Relaxed crystal structures

VAsP (C2/m), relaxed in r2SCAN:
{"group": "C2/m", "cell": {"a": 8.726, "b": 3.2, "c": 7.345, "beta": 118.92}, "sites": [["V", "4i", 0.1505, 0, 0.187], ["P", "4i", 0.3998, 0, 0.0941], ["As", "4i", 0.1486, 0, 0.5363]]}

SbAsP (P-3m1), relaxed in r2SCAN:
{"group": "P-3m1", "cell": {"a": 3.759, "c": 12.828}, "sites": [["Sb", "2c", 0, 0, 0.1868], ["As", "2d", "1/3", "2/3", 0.449], ["P", "2d", "1/3", "2/3", 0.9219]]}
